Relaxed structures from a DFT study of Ta on Ir's site at the coherent twin boundary on (111) in Ir (Fm-3m)

They can include metastable forms and reference structures, such as a clean host or a free molecule. Learned potentials proposed many of the starting structures, and made any amorphous part.

A guest at one site (Ir191Ta), relaxed in r2SCAN:
192
Lattice="8.1569 -4.7094 0 0 9.4187 0 0 0 35.5277" pbc="T T T"
Ir 4.078 -2.355 -0.003
Ir 6.801 -2.361 -0.003
Ta 0 0 -0.003
Ir 2.712 0 -0.003
Ir 5.438 0 -0.003
Ir 1.356 2.349 -0.003
Ir 4.078 2.355 -0.003
Ir 6.801 2.361 -0.003
Ir 0 4.709 -0.003
Ir 2.719 4.709 -0.003
Ir 5.445 4.709 -0.003
Ir 1.356 7.07 -0.003
Ir 5.437 -3.139 2.217
Ir 1.36 -0.785 2.22
Ir 4.079 -0.788 2.219
Ir 6.799 -0.783 2.219
Ir 0 1.57 2.22
Ir 2.72 1.57 2.217
Ir 5.435 1.571 2.219
Ir 1.357 3.926 2.219
Ir 4.078 3.922 2.219
Ir 6.797 3.924 2.22
Ir 0 6.278 2.217
Ir 2.721 6.28 2.219
Ir 6.799 -3.925 4.442
Ir 5.442 -1.571 4.442
Ir 1.358 0.784 4.442
Ir 4.075 0.782 4.442
Ir 6.796 0.79 4.442
Ir 2.714 3.138 4.442
Ir 1.36 5.499 4.442
Ir 4.082 5.491 4.442
Ir 0 7.851 4.442
Ir 2.733 -1.578 4.47
Ir 5.423 3.131 4.47
Ir 0 3.156 4.47
Ir 0 0 6.648
Ir 4.08 -2.356 6.654
Ir 6.797 -2.355 6.657
Ir 2.719 0.001 6.657
Ir 5.438 0 6.654
Ir 1.36 2.354 6.657
Ir 4.077 2.354 6.654
Ir 6.798 2.355 6.657
Ir 0 4.711 6.654
Ir 2.719 4.709 6.654
Ir 5.438 4.71 6.657
Ir 1.359 7.064 6.657
Ir 5.437 -3.139 8.88
Ir 1.359 -0.785 8.882
Ir 4.078 -0.786 8.885
Ir 6.798 -0.785 8.885
Ir 0 1.569 8.882
Ir 2.72 1.57 8.88
Ir 5.437 1.571 8.885
Ir 1.358 3.925 8.885
Ir 4.079 3.924 8.885
Ir 6.798 3.925 8.882
Ir 0 6.278 8.88
Ir 2.72 6.28 8.885
Ir 4.078 -2.354 11.111
Ir 6.798 -2.354 11.111
Ir 0 0 11.111
Ir 2.719 0 11.111
Ir 5.438 0 11.11
Ir 1.359 2.355 11.111
Ir 4.079 2.355 11.111
Ir 6.797 2.355 11.111
Ir 0 4.709 11.111
Ir 2.719 4.709 11.11
Ir 5.438 4.709 11.111
Ir 1.36 7.064 11.111
Ir 6.797 -3.924 13.318
Ir 2.719 -1.57 13.32
Ir 5.438 -1.57 13.318
Ir 1.36 0.785 13.318
Ir 4.079 0.785 13.318
Ir 6.797 0.784 13.318
Ir 0 3.14 13.32
Ir 2.719 3.14 13.318
Ir 5.438 3.139 13.32
Ir 1.359 5.494 13.318
Ir 4.078 5.494 13.318
Ir 0 7.849 13.318
Ir 5.438 -3.14 15.541
Ir 1.359 -0.785 15.541
Ir 4.078 -0.785 15.541
Ir 6.798 -0.785 15.541
Ir 0 1.57 15.541
Ir 2.719 1.57 15.541
Ir 5.438 1.57 15.541
Ir 1.359 3.925 15.541
Ir 4.078 3.924 15.541
Ir 6.798 3.925 15.541
Ir 0 6.28 15.541
Ir 2.719 6.279 15.541
Ir 4.078 -2.355 17.76
Ir 6.797 -2.354 17.76
Ir 0 0 17.76
Ir 2.719 0 17.76
Ir 5.438 0 17.76
Ir 1.36 2.355 17.76
Ir 4.078 2.355 17.76
Ir 6.797 2.354 17.76
Ir 0 4.709 17.76
Ir 2.719 4.709 17.76
Ir 5.438 4.709 17.76
Ir 1.36 7.064 17.76
Ir 6.798 -3.925 19.98
Ir 2.719 -1.57 19.979
Ir 5.438 -1.57 19.98
Ir 1.359 0.785 19.98
Ir 4.078 0.785 19.98
Ir 6.798 0.785 19.98
Ir 0 3.139 19.979
Ir 2.719 3.139 19.98
Ir 5.438 3.14 19.979
Ir 1.359 5.494 19.98
Ir 4.078 5.494 19.98
Ir 0 7.849 19.98
Ir 5.438 -3.139 22.201
Ir 1.36 -0.785 22.202
Ir 4.079 -0.785 22.202
Ir 6.797 -0.785 22.202
Ir 0 1.57 22.202
Ir 2.719 1.57 22.201
Ir 5.438 1.57 22.202
Ir 1.359 3.925 22.202
Ir 4.078 3.924 22.202
Ir 6.797 3.924 22.202
Ir 0 6.279 22.201
Ir 2.719 6.279 22.202
Ir 4.079 -2.355 24.409
Ir 6.797 -2.355 24.409
Ir 0 0 24.41
Ir 2.719 0 24.409
Ir 5.438 0 24.411
Ir 1.36 2.355 24.409
Ir 4.078 2.354 24.409
Ir 6.798 2.354 24.409
Ir 0 4.71 24.409
Ir 2.719 4.709 24.411
Ir 5.438 4.71 24.409
Ir 1.359 7.064 24.409
Ir 6.798 -3.925 26.639
Ir 2.72 -1.57 26.641
Ir 5.437 -1.571 26.636
Ir 1.359 0.785 26.639
Ir 4.078 0.786 26.636
Ir 6.798 0.785 26.636
Ir 0 3.14 26.641
Ir 2.72 3.139 26.636
Ir 5.437 3.139 26.641
Ir 1.358 5.494 26.636
Ir 4.079 5.495 26.636
Ir 0 7.85 26.639
Ir 4.077 -2.354 28.867
Ir 6.798 -2.355 28.864
Ir 0 0 28.872
Ir 2.719 -0.001 28.864
Ir 5.438 0 28.867
Ir 1.359 2.355 28.864
Ir 4.08 2.356 28.867
Ir 6.797 2.355 28.864
Ir 0 4.707 28.867
Ir 2.719 4.709 28.867
Ir 5.438 4.709 28.864
Ir 1.36 7.065 28.864
Ir 5.423 -3.131 31.051
Ir 1.358 -0.784 31.078
Ir 4.075 -0.782 31.078
Ir 6.796 -0.79 31.078
Ir 0 1.568 31.078
Ir 2.733 1.578 31.051
Ir 5.442 1.571 31.078
Ir 1.36 3.92 31.078
Ir 4.082 3.928 31.078
Ir 6.799 3.925 31.078
Ir 0 6.263 31.051
Ir 2.714 6.281 31.078
Ir 6.797 -3.924 33.301
Ir 2.72 -1.57 33.303
Ir 5.435 -1.571 33.302
Ir 1.36 0.785 33.301
Ir 4.079 0.788 33.302
Ir 6.799 0.783 33.302
Ir 0 3.141 33.303
Ir 2.721 3.139 33.302
Ir 5.437 3.139 33.303
Ir 1.357 5.493 33.302
Ir 4.078 5.497 33.302
Ir 0 7.849 33.301
